Relaxed structures: amorphous Ge22Si7Sb5S52.8Se13.2

A learned potential made each cell by melting and quenching, and set its density. DFT then relaxed only the atoms.

A cell of the glass (Ge18S43Sb4Se11Si6), relaxed in r2SCAN-D3:
82
Lattice="13.5683 0 0 0 13.5683 0 0 0 13.5683" pbc="T T T"
Ge 11.166 0.799 0.247
Si 7.383 7.7 0.224
S 8.45 9.597 0.266
S 0.821 7.174 0.368
Se 13.323 10.636 0.407
Sb 2.008 9.294 0.474
S 10.505 2.927 0.6
S 6.771 2.754 0.741
S 5.298 8.014 0.798
S 1.745 0.394 1.097
S 8.215 6.249 1.405
S 3.427 4.785 1.484
Ge 10.426 7.049 2.189
S 11.935 13.536 2.162
Ge 4.537 6.545 2.313
Se 13.505 3.302 2.378
Si 0.215 1.03 2.469
S 7.935 0.022 2.932
Sb 7.785 2.531 2.982
Se 3.144 8.149 3.406
Se 9.958 9.106 3.62
Sb 5.776 13.458 3.955
S 5.593 2.306 4.133
Se 5.847 5.665 4.081
S 10.162 5.681 4.145
S 13.446 6.377 4.29
Se 0.996 0.372 4.486
Ge 0.435 4.237 4.518
S 6.58 7.751 4.706
Ge 1.991 6.715 4.907
S 13.386 9.903 4.944
S 2.603 4.572 5.048
S 10.768 0.639 5.243
Si 9.835 7.496 5.15
Ge 12.838 1.238 5.857
Se 3.087 11.253 5.865
S 7.91 7.47 6.208
S 12.891 3.412 6.257
Se 6.795 12.888 6.426
Ge 1.37 9.722 6.557
Ge 12.01 9.726 6.717
S 2.193 7.665 6.917
S 11.147 7.695 6.885
Sb 7.837 1.515 7.099
S 10.24 11.024 7.079
Ge 10.855 13.156 7.215
Ge 4.392 12.344 7.55
S 12.97 0.056 7.744
S 0.014 10.068 8.296
S 3.177 0.483 8.372
S 9.447 0.549 8.641
S 4.941 3.422 9.043
S 1.61 4.077 9.177
S 9.851 5.938 9.354
Se 4.522 10.606 9.354
Si 4.462 1.461 9.777
S 6.311 0.376 10.09
S 13.2 6.806 10.166
S 11.954 3.167 10.313
Si 3.344 3.901 10.413
S 8.138 11.025 10.364
Ge 0.036 4.65 10.656
Si 11.127 6.981 10.729
Ge 6.113 11.791 10.774
Ge 10.195 4.404 10.928
S 10.751 9.073 10.897
S 8.318 3.272 11.176
S 1.813 12.644 11.279
Ge 3.238 10.977 11.398
S 3.406 2.065 11.529
Se 3.836 5.839 11.513
S 7.311 7.459 11.618
S 2.323 9.036 11.598
Ge 8.625 9.225 11.655
S 12.628 0.391 12.193
S 10.813 5.85 12.509
S 0.732 4.07 12.725
S 5.045 11.403 12.692
Se 9.107 13.546 13.026
Ge 8.598 2.297 13.166
Ge 0.596 12.69 13.192
Ge 2.268 5.593 13.296

A cell of the glass (Ge18S43Sb4Se11Si5), relaxed in r2SCAN-D3:
81
Lattice="13.519 0 0 0 13.519 0 0 0 13.519" pbc="T T T"
S 10.767 7.4 0.816
S 3.295 11.594 0.801
Se 5.638 8.603 0.916
Ge 1.953 9.816 1.23
S 0.424 1.223 1.439
S 13.402 10.667 1.382
Sb 8.731 6.159 1.466
S 9.49 10.82 1.858
Ge 10.671 8.973 2.351
S 2.221 4.055 2.548
S 9.784 4.269 2.642
Si 1.696 2.026 2.933
Ge 4.548 7.972 2.983
S 12.717 9.598 3.026
Se 2.248 8.468 3.164
S 3.323 0.761 3.53
S 11.664 13.337 3.461
Se 5.237 5.787 3.646
Ge 9.85 12.05 3.703
Se 7.797 13.16 3.941
Se 9.481 8.082 4.155
Se 5.96 9.454 4.24
Ge 3.253 4.719 4.443
S 12.442 5.347 4.509
S 0.598 1.973 4.774
Ge 9.135 4.034 4.789
S 7.08 3.151 4.924
S 0.722 11.558 5.098
Si 12.268 12.393 5.26
Si 2.582 1.472 5.413
Ge 11.033 6.835 5.404
Ge 8.212 1.344 5.592
S 10.243 2.233 5.56
S 2.227 6.274 5.631
S 10.623 11.078 5.578
S 3.734 3.165 6.012
Sb 0.324 4.927 6.476
Se 9.343 5.638 6.551
Se 12.451 8.324 6.594
Ge 5.808 9.322 6.592
S 7.647 10.489 6.936
Si 0.899 12.519 6.975
S 12.554 -0.001 7.08
S 2.668 0.218 7.14
S 7.477 0.452 7.479
S 3.934 10.173 7.485
S 12.96 6.671 7.962
S 6.004 7.644 8.164
S 1.021 10.997 8.528
S 9.699 8.073 8.632
S 7.538 4.081 8.812
Ge 7.594 2.02 9.124
Ge 4.251 8.715 9.143
Sb 7.95 9.643 9.217
S 9.956 11.527 9.191
S 2.394 7.522 9.338
S 3.329 4.032 9.61
S 0.055 11.947 10.078
S 5.763 1.37 10.316
S 9.495 1.569 10.342
Si 2.941 5.889 10.592
Ge 11.641 10.963 10.622
Ge 10.185 7.582 10.74
Ge 9.409 12.999 10.932
S 4.814 9.799 11.021
Se 0.524 1.655 11.212
Se 10.856 5.394 11.163
S 11.933 8.895 11.325
Ge 2.157 3.333 11.382
S 4.702 6.297 11.731
S 1.293 5.351 11.835
S 8.214 7.689 11.811
Ge 5.67 13.25 11.779
S 7.657 12.11 11.904
Sb 8.44 5.217 12.139
S 11.166 12.442 12.224
Ge 4.17 8.293 12.598
S 2.163 12.26 12.719
S 1.991 8.51 12.928
Ge 1.688 0.903 13.148
Se 3.537 2.363 13.065

A cell of the glass (Ge17S42Sb4Se10Si6), relaxed in r2SCAN-D3:
79
Lattice="13.3972 0 0 0 13.3972 0 0 0 13.3972" pbc="T T T"
S 1.763 7.521 0.062
S 4.825 12.205 0.139
S 12.244 2.581 0.267
Se 1.18 12.681 0.862
Ge 10.732 1.136 1.064
Sb 0.027 10.418 1.228
S 8.752 2.004 1.671
Ge 3.325 12.131 1.765
S 11.18 11.322 1.912
S 9.918 5.533 2.247
S 3.393 9.953 2.249
S 0.251 5.254 2.412
S 11.436 13.163 2.728
S 4.134 0.306 3.103
Ge 9.267 3.596 3.13
S 0.898 1.929 3.277
Se 3.732 4.51 3.471
Ge 11.725 5.206 3.488
Ge 1.512 4.007 3.797
S 4.91 7.754 4.011
Se 7.204 3.77 4.257
Si 3.72 9.431 4.298
Ge 2.379 0.73 4.401
S 11.089 3.258 4.389
S 8.182 7.557 4.7
S 1.158 12.309 4.83
S 11.989 6.959 4.851
Ge 3.69 6.222 5.339
S 4.499 11.093 5.414
S 1.941 9.111 5.475
Ge 7.375 5.673 5.637
S 0.695 4.483 5.832
Ge 10.064 7.275 5.837
S 8.196 10.893 5.764
Si 2.457 11.116 6.043
Se 3.292 1.72 6.337
Se 9.423 1.284 6.543
S 5.542 5.604 6.758
Ge 1.268 2.707 7.018
Ge 8.244 12.73 7.049
S 6.179 0.115 7.142
S 9.272 5.461 7.083
S 10.735 8.906 7.18
S 13.034 1.224 7.433
Si 8.901 9.934 7.531
Sb 7.275 2.243 7.745
S 2.241 11.606 8.081
Se 7.318 8.46 8.316
Sb 4.259 10.374 8.879
Se 9.176 11.647 8.967
Ge 8.612 6.661 9.07
Se 1.34 3.619 9.162
Si 13.142 2.012 9.413
S 7.152 5.159 9.789
S 8.056 1.547 9.947
S 10.69 6.759 9.859
S 4.433 2.204 10.001
S 11.336 2.801 10.221
S 5.412 12.171 10.224
Se 4.129 6.133 10.532
S 0.475 6.856 10.484
S 0.153 0.571 10.939
S 3.293 9.693 11.001
Ge 6.212 1.097 11.192
Ge 4.178 3.892 11.365
Sb 3.36 12.11 11.6
Si 11.858 1.516 11.846
Ge 2.151 6.105 11.779
Ge 7.293 5.098 12.038
Ge 10.174 6.517 12.028
S 8.467 8.018 12.045
Se 12.804 10.051 12.099
Si 0.001 7.882 12.288
S 10.41 0.087 12.523
S 2.253 3.993 12.522
S 9.361 4.513 12.518
S 5.874 3.641 12.88
S 6.977 7.053 13.07
S 11.909 6.747 13.369

A cell of the glass (Ge18S43Sb4Se11Si6), relaxed in r2SCAN-D3:
82
Lattice="13.5683 0 0 0 13.5683 0 0 0 13.5683" pbc="T T T"
S 7.072 7.235 0.104
Se 10.897 7.655 0.087
S 7.508 13.445 0.185
Ge 4.621 3.81 0.624
Se 3.844 1.543 0.716
Se 0.895 8.144 0.715
Si 10.581 9.824 0.695
S 10.412 1.416 0.777
S 0.508 1.409 0.9
Si 0.335 10.31 1.036
Se 12.428 4.81 1.113
Ge 8.895 7.533 1.349
S 4.457 8.714 1.343
S 6.707 3.845 1.493
S 3.05 4.87 1.619
S 8.794 9.72 1.846
S 12.035 10.705 1.976
Ge 12.2 1.594 2.132
Si 2.527 8.854 2.174
S 1.857 10.894 2.41
Se 9.431 5.88 2.902
Sb 4.742 6.785 2.868
S 12.318 3.641 2.986
Se 9.847 0.187 3.78
S 12.076 0.214 3.833
S 2.686 7.71 3.945
Se 6.663 8.1 4.47
S 3.958 0.11 4.646
Ge 7.955 6.208 4.763
S 7.004 11.565 4.798
Se 6.97 4.075 5.287
S 2.106 3.052 5.596
Ge 8.771 1.037 5.843
Ge 5.235 12.329 5.794
S 9.41 6.264 6.485
S 3.976 10.47 6.642
Sb 3.144 1.153 6.725
S 10.231 2.638 6.731
Ge 8.684 4.2 6.938
Si 7.742 11.768 6.87
Se 1.139 13.04 7.001
S 9.579 12.613 7.149
S 1.581 6.15 7.184
Si 1.795 4.067 7.455
S 5.085 7.145 7.584
S 6.173 13.055 7.64
S 7.629 9.782 7.74
S 11.409 9.004 7.972
Ge 5.501 9.273 8.06
Ge 2.48 11.511 8.156
S 0.13 3.197 8.447
S 1.441 9.64 8.724
Se 3.589 3.884 8.935
Sb 3.166 6.538 9.042
Se 7.593 4.155 9.084
Ge 12.861 9.949 9.387
S 11.209 5.444 9.575
Ge 10.971 7.658 9.713
S 3.533 12.738 9.663
S 12.41 12.087 9.802
S 4.849 9.412 10.189
Sb 1.357 2.434 10.415
Ge 9.106 5.422 10.353
S 8.848 7.662 10.375
S 7.361 11.803 10.562
Ge 5.149 11.548 10.782
S 9.554 0.844 10.869
S 12.606 8.493 11.032
S 6.022 1.284 11.181
S 12.443 2.549 11.529
Si 7.734 0.067 11.642
Ge 12.131 12.066 12.036
S 1.645 4.227 12.068
S 5.235 4.667 12.163
Ge 11.234 0.788 12.393
S 9.109 4.476 12.39
S 10.235 10.991 12.496
S 0.553 11.432 12.772
S 4.42 11.857 12.845
Ge 5.406 0.314 13.106
Ge 7.142 5.053 13.254
Ge 0.092 3.297 13.363

A cell of the glass (Ge18S43Sb4Se11Si5), relaxed in r2SCAN-D3:
81
Lattice="13.519 0 0 0 13.519 0 0 0 13.519" pbc="T T T"
S 6.712 10.228 0.236
S 1.644 10.179 0.28
S 7.721 3.593 0.534
S 4.117 3.232 0.608
Si 2.714 12.012 0.609
S 9.052 7.176 0.713
S 1.589 0.254 0.89
Ge 7.429 5.726 1.131
Ge 6.059 12.005 1.406
Ge 12.238 2.26 1.455
S 0.732 3.451 1.617
S 11.041 4.13 1.908
S 4.048 11.783 2.275
Se 11.311 9.638 2.62
Ge 7.379 3.076 2.689
Se 12.153 0.566 3.032
Se 13.489 6.941 3.015
Sb 10.008 7.388 3.002
Ge 0.931 13.432 3.012
Ge 12.87 4.697 3.103
S 3.562 6.14 3.051
S 7.447 11.931 3.12
Se 5.515 1.689 3.151
Se 7.158 5.336 3.477
S 0.895 11.384 3.644
Se 9.056 1.843 3.752
Ge 7.232 0.365 4.142
Si 1.892 6.699 4.245
S 8.354 8.755 4.196
S 2.157 1.043 4.484
Ge 10.131 10.059 4.597
S 12.145 3.575 4.852
Sb 4.19 4.812 5.022
S 9.948 12.25 5.012
S 2.121 8.614 5.143
S 1.794 5.142 5.668
Sb 2.151 12.487 5.885
S 6.895 0.07 6.335
S 11.227 9.308 6.408
Se 5.222 6.689 6.488
Se 13.227 12.763 6.736
Ge 8.592 12.206 6.791
Ge 3.318 7.977 6.914
Ge 12.527 3.728 7.057
S 7.654 10.211 7.1
S 8.639 6.929 7.335
S 10.757 2.356 7.355
S 9.202 3.678 7.404
Ge 9.434 8.977 7.681
S 12.141 5.764 7.877
S 3.936 9.875 7.895
S 0.818 2.886 7.963
S 2.827 0.181 8.198
Ge 0.717 0.63 8.317
Ge 9.994 5.531 8.437
S 2.081 7.236 8.629
Se 9.826 12.913 8.659
Si 2.769 9.055 9.493
S 9.966 9.392 9.8
Si 9.067 11.308 10.091
S 1.229 10.335 10.222
S 13.173 0.078 10.252
S 11.211 3.157 10.257
S 6.928 11.331 10.259
S 9.436 6.046 10.542
Ge 12.743 1.958 11.293
S 3.927 8.881 11.278
Se 1.349 2.908 11.639
Si 2.555 10.4 11.891
S 4.596 3.423 12.018
Sb 10.491 4.535 12.135
S 9.661 11.855 12.064
S 3.566 12.257 12.189
Ge 7.445 11.791 12.367
S 12.541 5.94 12.524
Ge 0.715 4.664 13.026
S 11.6 1.29 13.114
S 2.218 6.281 13.12
Ge 4.145 5.215 13.215
S 6.612 0.061 13.425
Se 5.746 6.876 13.477

A cell of the glass (Ge18S42Sb4Se10Si6), relaxed in r2SCAN-D3:
80
Lattice="13.4494 0 0 0 13.4494 0 0 0 13.4494" pbc="T T T"
S 7.607 12.853 0.033
S 5.783 5.667 0.098
Ge 7.948 5.805 0.144
Ge 5.055 9.711 0.132
S 9.112 3.887 0.356
S 12.076 5.761 0.518
Se 4.226 11.856 0.77
S 3.6 8.251 0.894
S 0.4 10.711 0.888
Ge 9.616 12.4 0.913
S 10.331 10.255 1.07
Se 7.102 9.334 1.278
Si 10.277 5.205 1.575
Ge 2.549 3.503 1.966
S 8.854 6.732 1.971
Ge 5.393 7.031 1.966
Se 3.521 1.397 2.265
Ge 12.976 5.211 2.466
S 0.524 3.276 2.774
S 0.764 6.988 2.914
Se 9.667 0.052 3.031
Se 3.918 5.008 3.276
S 0.273 0.064 3.476
S 11.061 4.647 3.463
Se 7.469 0.425 3.697
Si 2.249 0.527 3.986
Ge 2.337 6.43 4.401
S 12.092 10.954 4.448
S 3.416 12.253 4.453
S 9.116 9.012 4.964
S 3.205 8.369 5.072
S 6.104 10.504 5.406
S 12.419 7.588 5.644
Ge 13.052 12.696 5.585
S 6.325 6.243 5.748
Ge 6.994 12.555 5.664
S 2.416 1.709 5.751
Ge 11.164 9.463 5.77
S 11.206 0.573 6.009
S 12.606 3.904 6.374
S 1.921 5.6 6.428
Ge 3.619 13.376 6.39
Si 7.87 9.872 6.459
S 9.683 5.94 6.596
S 5.734 0.609 6.732
Sb 7.765 4.442 6.787
Ge 2.679 7.582 7.118
Se 8.728 11.887 7.145
Ge 12.066 2.001 7.437
Si 11.184 4.86 7.634
Ge 6.216 7.006 7.81
Ge 12.63 7.918 7.809
S 11.253 9.692 7.99
Ge 0.32 12.386 8.096
Se 2.802 12.155 8.155
S 1.197 8.727 8.35
S 7.565 8.767 8.256
S 0.265 1.227 8.639
S 4.252 7.646 8.664
Se 10.345 3.066 8.768
S 6.914 5.229 8.96
S 12.136 6.167 9.078
S 4.135 2.84 10.201
S 7.603 1.473 10.321
S 5.077 12.911 10.577
Si 5.632 1.569 10.989
Sb 7.548 12.49 11.047
S 2.443 10.658 11.061
S 5.789 9.598 11.479
S 12.222 9.962 11.512
Se 8.847 6.955 11.729
Ge 3.337 12.353 12.144
S 1.972 0.655 12.175
Ge 3.373 2.409 12.288
Sb 8.182 9.346 12.338
Sb 0.96 9.229 12.479
S 5.39 1.868 13.076
S 11.364 13.04 13.123
S 2.453 4.16 13.257
Si 11.986 10.995 13.342
